Relaxed structures: F-43m HfPdSn(110) on Fm-3m Na2O(110)

3 cells of HfPdSn(110) on 4 of Na2O(110), with [1-1-2] along [1-10]; the film is strained by +0.1% and +0.1% in the plane and +0.0% along its normal. The learned potential PET-MAD placed the film on the substrate, for up to three pairs of terminations. DFT then relaxed up to 6 Å on each side of the interface, with the rest of the substrate held and the rest of the film rigid, and the same atoms of each slab alone.

The interface (30 Hf, 80 Na, 40 O, 30 Pd and 30 Sn atoms), relaxed in r2SCAN+rVV10:
210
Lattice="7.723 0 0 0 10.922 0 0 0 53.76" pbc="T T F"
Na 0.003 1.464 6.67
Na 3.864 1.464 6.67
Na 0.002 3.99 6.673
Na 3.864 3.99 6.673
Na 0.003 6.925 6.67
Na 3.864 6.925 6.67
Na 0.002 9.451 6.673
Na 3.864 9.451 6.673
O 1.933 2.729 6.824
O 5.794 2.729 6.824
O 1.933 8.19 6.824
O 5.794 8.19 6.824
O 0 -0.001 8.56
O 3.862 -0.001 8.56
Na 1.932 1.36 8.646
Na 5.793 1.36 8.646
Na 1.931 4.098 8.644
Na 5.792 4.098 8.644
O 0 5.46 8.56
O 3.862 5.46 8.56
Na 1.932 6.821 8.646
Na 5.793 6.821 8.646
Na 1.931 9.559 8.644
Na 5.792 9.559 8.644
Na 0 1.367 10.555
Na 3.862 1.367 10.555
O 1.932 2.73 10.573
O 5.794 2.73 10.573
Na 0 4.093 10.556
Na 3.861 4.093 10.556
Na 0 6.829 10.555
Na 3.862 6.829 10.555
O 1.932 8.191 10.573
O 5.794 8.191 10.573
Na 0 9.554 10.556
Na 3.861 9.554 10.556
O 0 0 12.475
O 3.862 0 12.475
Na 1.931 1.365 12.475
Na 5.792 1.365 12.475
Na 1.931 4.096 12.475
Na 5.792 4.096 12.475
O 0 5.461 12.475
O 3.862 5.461 12.475
Na 1.931 6.826 12.475
Na 5.792 6.826 12.475
Na 1.931 9.557 12.475
Na 5.792 9.557 12.475
Na 0 1.365 14.406
Na 3.862 1.365 14.406
O 1.931 2.731 14.406
O 5.792 2.731 14.406
Na 0 4.096 14.406
Na 3.862 4.096 14.406
Na 0 6.826 14.406
Na 3.862 6.826 14.406
O 1.931 8.192 14.406
O 5.792 8.192 14.406
Na 0 9.557 14.406
Na 3.862 9.557 14.406
O 0 0 16.337
O 3.862 0 16.337
Na 1.931 1.365 16.337
Na 5.792 1.365 16.337
Na 1.931 4.096 16.337
Na 5.792 4.096 16.337
O 0 5.461 16.337
O 3.862 5.461 16.337
Na 1.931 6.826 16.337
Na 5.792 6.826 16.337
Na 1.931 9.557 16.337
Na 5.792 9.557 16.337
Na 0 1.365 18.267
Na 3.862 1.365 18.267
O 1.931 2.731 18.267
O 5.792 2.731 18.267
Na 0 4.096 18.267
Na 3.862 4.096 18.267
Na 0 6.826 18.267
Na 3.862 6.826 18.267
O 1.931 8.192 18.267
O 5.792 8.192 18.267
Na 0 9.557 18.267
Na 3.862 9.557 18.267
O 3.826 5.45 20.099
O 7.704 0.033 20.187
Na 2.08 1.359 20.226
Na 5.771 1.361 20.198
Na 1.891 4.095 20.207
Na 1.845 6.842 20.157
Na 5.733 6.804 20.218
Na 5.667 9.536 20.208
Na 1.914 9.587 20.209
O 3.879 0.018 20.315
Na 5.934 4.095 20.258
O 0.015 5.447 20.275
Na 0.144 1.55 21.841
Na 3.932 4.098 21.893
Na 3.593 6.824 22.026
O 1.678 8.237 22.01
Na 7.5 9.528 21.996
O 5.649 8.195 22.083
O 2.079 2.598 22.214
O 6.024 2.778 22.206
Na 7.601 6.796 22.183
Na 4.124 1.467 22.397
Na 3.655 9.386 22.404
Na 0.288 4.179 22.557
O 3.85 5.422 23.627
Na 5.457 7.029 24.049
Na 5.579 4.231 24.099
Na 2.756 3.562 24.194
Na 1.074 8.358 24.174
Na 6.51 1.78 24.27
Na 2.162 0.776 24.431
O 7.387 5.677 24.461
O 4.353 1.619 24.909
O 2.773 9.561 25.049
Na 2.737 6.32 25.244
Na 4.957 10.061 25.325
Hf 7.389 5.665 26.397
Sn 7.348 0.242 26.777
Hf 4.596 2.091 26.78
Pd 4.787 4.752 26.894
Pd 7.435 8.384 26.864
Hf 2.184 9.418 26.874
Sn 2.099 3.92 26.98
Pd 2.112 1.203 27.128
Sn 4.933 7.441 27.074
Pd 6.04 1.177 29.074
Sn 6.087 3.913 29.056
Hf 3.46 5.71 29.092
Sn 0.908 7.48 29.081
Pd 3.48 8.446 29.132
Hf 6.083 9.368 29.062
Sn 3.522 0.228 29.152
Hf 0.863 2.098 29.158
Pd 0.88 4.811 29.189
Sn 7.327 0.255 31.323
Pd 2.188 1.168 31.339
Hf 4.768 2.087 31.293
Pd 4.763 4.804 31.312
Hf 7.318 5.73 31.325
Sn 4.768 7.538 31.335
Pd 7.337 8.458 31.312
Hf 2.178 9.356 31.311
Sn 2.194 3.901 31.352
Sn 3.473 0.262 33.547
Pd 6.045 1.173 33.549
Hf 0.895 2.083 33.548
Sn 6.047 3.903 33.547
Pd 0.896 4.814 33.549
Hf 3.47 5.724 33.548
Sn 0.898 7.543 33.547
Pd 3.471 8.454 33.549
Hf 6.044 9.365 33.548
Sn 7.334 0.262 35.775
Pd 2.184 1.173 35.777
Hf 4.757 2.083 35.776
Sn 2.185 3.903 35.775
Pd 4.758 4.814 35.777
Hf 7.331 5.724 35.776
Sn 4.76 7.543 35.775
Pd 7.332 8.454 35.777
Hf 2.183 9.365 35.776
Sn 3.473 0.262 38.003
Pd 6.045 1.173 38.005
Hf 0.895 2.083 38.005
Sn 6.047 3.903 38.003
Pd 0.896 4.814 38.005
Hf 3.47 5.724 38.005
Sn 0.898 7.543 38.003
Pd 3.471 8.454 38.005
Hf 6.044 9.365 38.005
Sn 7.334 0.262 40.231
Pd 2.184 1.173 40.233
Hf 4.757 2.083 40.233
Sn 2.185 3.903 40.231
Pd 4.758 4.814 40.233
Hf 7.331 5.724 40.233
Sn 4.76 7.543 40.231
Pd 7.332 8.454 40.233
Hf 2.183 9.365 40.233
Sn 3.473 0.262 42.459
Pd 6.045 1.173 42.461
Hf 0.895 2.083 42.461
Sn 6.047 3.903 42.459
Pd 0.896 4.814 42.461
Hf 3.47 5.724 42.461
Sn 0.898 7.543 42.459
Pd 3.471 8.454 42.461
Hf 6.044 9.365 42.461
Sn 7.348 0.254 44.68
Pd 2.188 1.17 44.66
Hf 4.764 2.08 44.739
Sn 2.199 3.895 44.68
Pd 4.763 4.81 44.66
Hf 7.338 5.721 44.739
Sn 4.774 7.536 44.68
Pd 7.337 8.451 44.66
Hf 2.189 9.361 44.739
Pd 6.038 1.178 46.836
Hf 0.879 2.099 46.805
Pd 0.89 4.818 46.836
Hf 3.453 5.74 46.805
Pd 3.464 8.459 46.836
Hf 6.027 9.381 46.805
Sn 3.396 0.316 47.104
Sn 5.971 3.957 47.104
Sn 0.822 7.597 47.104

The strained slab of F-43m HfPdSn(110) alone (30 Hf, 30 Pd and 30 Sn atoms), relaxed in r2SCAN+rVV10:
90
Lattice="7.723 0 0 0 10.922 0 0 0 33.6" pbc="T T F"
Sn 7.201 0.334 6.59
Sn 2.052 3.974 6.59
Sn 4.626 7.615 6.59
Pd 2.161 1.166 6.869
Hf 4.694 2.106 6.887
Pd 4.735 4.807 6.869
Hf 7.269 5.747 6.887
Pd 7.309 8.448 6.869
Hf 2.12 9.388 6.887
Sn 3.456 0.252 9.022
Pd 5.994 1.19 9.013
Hf 0.875 2.076 8.951
Sn 6.03 3.893 9.022
Pd 0.846 4.83 9.013
Hf 3.449 5.717 8.951
Sn 0.882 7.533 9.022
Pd 3.42 8.471 9.013
Hf 6.024 9.357 8.951
Sn 7.302 0.264 11.221
Pd 2.157 1.172 11.226
Hf 4.723 2.087 11.232
Sn 2.153 3.904 11.221
Pd 4.731 4.813 11.226
Hf 7.298 5.727 11.232
Sn 4.728 7.545 11.221
Pd 7.306 8.453 11.226
Hf 2.149 9.368 11.232
Sn 3.441 0.264 13.45
Pd 6.014 1.175 13.452
Hf 0.864 2.085 13.452
Sn 6.016 3.905 13.45
Pd 0.865 4.816 13.452
Hf 3.438 5.726 13.452
Sn 0.867 7.545 13.45
Pd 3.439 8.456 13.452
Hf 6.013 9.367 13.452
Sn 7.303 0.264 15.678
Pd 2.152 1.175 15.68
Hf 4.726 2.085 15.68
Sn 2.154 3.905 15.678
Pd 4.727 4.816 15.68
Hf 7.3 5.726 15.68
Sn 4.728 7.545 15.678
Pd 7.301 8.456 15.68
Hf 2.151 9.367 15.68
Sn 3.441 0.264 17.906
Pd 6.014 1.175 17.908
Hf 0.864 2.085 17.908
Sn 6.016 3.905 17.906
Pd 0.865 4.816 17.908
Hf 3.438 5.726 17.908
Sn 0.867 7.545 17.906
Pd 3.439 8.456 17.908
Hf 6.013 9.367 17.908
Sn 7.303 0.264 20.134
Pd 2.152 1.175 20.136
Hf 4.726 2.085 20.136
Sn 2.154 3.905 20.134
Pd 4.727 4.816 20.136
Hf 7.3 5.726 20.136
Sn 4.728 7.545 20.134
Pd 7.301 8.456 20.136
Hf 2.151 9.367 20.136
Sn 3.441 0.264 22.362
Pd 6.014 1.175 22.364
Hf 0.864 2.085 22.364
Sn 6.016 3.905 22.362
Pd 0.865 4.816 22.364
Hf 3.438 5.726 22.364
Sn 0.867 7.545 22.362
Pd 3.439 8.456 22.364
Hf 6.013 9.367 22.364
Sn 7.317 0.256 24.583
Pd 2.157 1.172 24.564
Hf 4.732 2.082 24.643
Sn 2.168 3.897 24.583
Pd 4.731 4.812 24.564
Hf 7.307 5.722 24.643
Sn 4.742 7.537 24.583
Pd 7.306 8.453 24.564
Hf 2.158 9.363 24.643
Pd 6.007 1.18 26.739
Hf 0.847 2.101 26.708
Pd 0.858 4.82 26.739
Hf 3.422 5.742 26.708
Pd 3.433 8.461 26.739
Hf 5.996 9.383 26.708
Sn 3.365 0.318 27.007
Sn 5.939 3.958 27.007
Sn 0.791 7.599 27.007
